Relaxed structures: P-31m Ta2N(0001) on Fm-3m Rb2S(111)

1 cell of Ta2N(0001) on 1 of Rb2S(111), with [2-1-10] along [10-1]; the film is strained by +3.4% and +3.4% in the plane and −3.4% along its normal. The learned potential PET-MAD placed the film on the substrate, for up to three pairs of terminations. DFT then relaxed up to 6 Å on each side of the interface, with the rest of the substrate held and the rest of the film rigid, and the same atoms of each slab alone.

The interface (9 N, 10 Rb, 5 S and 18 Ta atoms), relaxed in r2SCAN+rVV10:
42
Lattice="5.4566 0 0 -2.7283 4.7256 0 0 0 50.4" pbc="T T F"
Rb 2.728 1.582 6.883
S 0.002 3.163 8.048
Rb 0.002 0.004 9.206
Rb 0 3.15 11.429
S 0 0 12.543
Rb 2.728 1.575 13.656
Rb 0 0 15.884
S 2.728 1.575 16.998
Rb 0 3.15 18.112
Rb 2.728 1.575 20.339
S 0 3.15 21.453
Rb -0.001 0.001 22.57
Rb 0.004 3.147 24.833
S -2.723 4.725 25.863
Rb 2.737 1.577 27.044
N 2.348 0.94 29.903
Ta 4.101 0.935 30.839
Ta 1.47 2.446 30.843
Ta -1.248 4.141 30.829
N 2.356 4.083 32.023
Ta 0.545 0.93 33.138
Ta 3.262 2.5 33.133
Ta 0.531 4.09 33.133
N 2.356 0.933 34.356
N -0.373 2.508 34.369
Ta 4.171 0.94 35.579
Ta 1.444 2.503 35.579
Ta -1.276 4.081 35.578
N 2.356 4.082 36.756
Ta 0.54 0.938 37.931
Ta 3.269 2.499 37.931
Ta 0.527 4.086 37.929
N 2.353 0.933 39.13
N -0.372 2.509 39.129
Ta 4.17 0.947 40.342
Ta 1.441 2.497 40.344
Ta -1.268 4.081 40.344
N 2.354 4.086 41.494
Ta 0.528 1.006 42.62
Ta 3.328 2.477 42.622
Ta 0.471 4.042 42.616
N -0.372 2.507 43.548

The strained slab of P-31m Ta2N(0001) alone (9 N and 18 Ta atoms), relaxed in r2SCAN+rVV10:
27
Lattice="5.4566 0 0 -2.7283 4.7256 0 0 0 26.88" pbc="T T F"
N 2.349 0.938 6.59
Ta 4.094 0.938 7.517
Ta 1.478 2.449 7.513
Ta -1.256 4.15 7.521
N 2.348 4.089 8.71
Ta 0.536 0.936 9.819
Ta 3.251 2.505 9.816
Ta 0.522 4.095 9.814
N 2.348 0.937 11.039
N -0.382 2.514 11.053
Ta 4.163 0.944 12.265
Ta 1.436 2.508 12.265
Ta -1.284 4.085 12.265
N 2.348 4.087 13.442
Ta 0.532 0.943 14.617
Ta 3.261 2.503 14.617
Ta 0.519 4.091 14.615
N 2.345 0.937 15.816
N -0.38 2.513 15.815
Ta 4.162 0.952 17.028
Ta 1.433 2.502 17.03
Ta -1.276 4.086 17.03
N 2.346 4.091 18.18
Ta 0.52 1.011 19.306
Ta 3.32 2.482 19.308
Ta 0.463 4.047 19.302
N -0.38 2.512 20.235

The interface (9 N, 10 Rb, 5 S and 18 Ta atoms), relaxed in r2SCAN+rVV10:
42
Lattice="5.4566 0 0 -2.7283 4.7256 0 0 0 50.4" pbc="T T F"
Rb 2.728 1.582 7.378
S 0.002 3.163 8.543
Rb 0.002 0.004 9.701
Rb 0 3.15 11.924
S 0 0 13.037
Rb 2.728 1.575 14.151
Rb 0 0 16.379
S 2.728 1.575 17.493
Rb 0 3.15 18.607
Rb 2.728 1.575 20.834
S 0 3.15 21.948
Rb 0.002 0.011 23.076
Rb 0.001 3.196 25.339
S 0.006 0.059 26.387
Rb 2.722 1.597 27.572
N 2.841 2.902 30.326
N 0.126 4.503 30.317
Ta 3.694 1.339 31.234
Ta 1.059 2.978 31.21
Ta -1.665 4.426 31.192
N 0.128 1.335 32.434
Ta 1.946 1.333 33.586
Ta -0.783 2.915 33.588
Ta 1.949 4.485 33.589
N 2.855 2.906 34.815
N 0.126 4.485 34.816
Ta 3.758 1.331 36.041
Ta 1.04 2.913 36.041
Ta -1.692 4.475 36.04
N 0.125 1.33 37.218
Ta 1.951 1.331 38.393
Ta -0.786 2.916 38.39
Ta 1.939 4.474 38.392
N 2.855 2.905 39.592
N 0.125 4.483 39.593
Ta 3.751 1.33 40.812
Ta 1.041 2.916 40.807
Ta -1.688 4.471 40.805
N 0.124 1.331 41.978
Ta 2.017 1.32 43.066
Ta -0.812 2.98 43.062
Ta 1.9 4.418 43.063

The strained slab of P-31m Ta2N(0001) alone (9 N and 18 Ta atoms), relaxed in r2SCAN+rVV10:
27
Lattice="5.4566 0 0 -2.7283 4.7256 0 0 0 25.92" pbc="T T F"
N 2.86 2.942 6.556
N 0.134 4.515 6.557
Ta 3.7 1.366 7.424
Ta 1.077 3.001 7.424
Ta -1.65 4.455 7.423
N 0.133 1.364 8.643
Ta 1.954 1.363 9.802
Ta -0.779 2.941 9.802
Ta 1.951 4.515 9.803
N 2.86 2.936 11.025
N 0.13 4.512 11.025
Ta 3.762 1.359 12.245
Ta 1.043 2.941 12.245
Ta -1.688 4.504 12.245
N 0.129 1.358 13.422
Ta 1.955 1.359 14.597
Ta -0.782 2.945 14.595
Ta 1.942 4.502 14.597
N 2.859 2.934 15.797
N 0.129 4.512 15.797
Ta 3.755 1.358 17.016
Ta 1.045 2.944 17.011
Ta -1.684 4.5 17.009
N 0.128 1.359 18.183
Ta 2.021 1.349 19.27
Ta -0.808 3.008 19.267
Ta 1.904 4.446 19.268

The interface (9 N, 10 Rb, 5 S and 18 Ta atoms), relaxed in r2SCAN+rVV10:
42
Lattice="5.4566 0 0 -2.7283 4.7256 0 0 0 50.4" pbc="T T F"
Rb 2.728 1.582 7.271
S 0.002 3.163 8.436
Rb 0.002 0.004 9.594
Rb 0 3.15 11.817
S 0 0 12.931
Rb 2.728 1.575 14.045
Rb 0 0 16.272
S 2.728 1.575 17.386
Rb 0 3.15 18.5
Rb 2.728 1.575 20.728
S 0 3.15 21.842
Rb -0.002 0.005 22.918
Rb -0.012 3.189 25.643
Rb 2.711 1.613 26.145
S -0.014 0.04 26.209
Ta -0.018 0.046 28.725
Ta 2.683 1.629 29.231
Ta -0.008 3.253 29.202
N -0.803 1.442 30.221
Ta 1.021 1.4 31.371
Ta 1.044 4.556 31.368
Ta -1.676 2.965 31.454
N 1.908 2.991 32.623
N -0.772 4.594 32.623
Ta 2.849 1.417 33.834
Ta 0.126 2.993 33.839
Ta -2.615 4.582 33.83
N -0.793 1.425 35.022
Ta 1.033 1.425 36.197
Ta -1.704 3.011 36.195
Ta 1.02 4.568 36.197
N 1.937 3 37.396
N -0.793 4.578 37.398
Ta 2.846 1.422 38.596
Ta 0.12 3.002 38.593
Ta -2.61 4.572 38.593
N -0.79 1.427 39.775
Ta 1.089 1.423 40.932
Ta -1.736 3.059 40.933
Ta 0.997 4.52 40.932
N 1.936 2.997 41.792
N -0.787 4.572 41.794

The strained slab of P-31m Ta2N(0001) alone (9 N and 18 Ta atoms), relaxed in r2SCAN+rVV10:
27
Lattice="5.4566 0 0 -2.7283 4.7256 0 0 0 25.92" pbc="T T F"
Ta 2.707 1.532 6.594
Ta 0.102 3.148 6.58
Ta -2.605 4.594 6.593
N -0.837 1.525 7.682
Ta 0.978 1.525 8.883
Ta -1.744 3.097 8.884
Ta 0.985 4.681 8.874
N 1.888 3.103 10.091
N -0.833 4.675 10.091
Ta 2.808 1.524 11.309
Ta 0.071 3.099 11.315
Ta -2.661 4.682 11.309
N -0.836 1.527 12.498
Ta 0.989 1.528 13.674
Ta -1.747 3.113 13.671
Ta 0.977 4.67 13.674
N 1.894 3.102 14.872
N -0.837 4.68 14.874
Ta 2.803 1.525 16.072
Ta 0.077 3.104 16.07
Ta -2.654 4.675 16.07
N -0.833 1.529 17.251
Ta 1.046 1.525 18.408
Ta -1.779 3.161 18.409
Ta 0.954 4.622 18.409
N 1.893 3.099 19.268
N -0.831 4.674 19.27
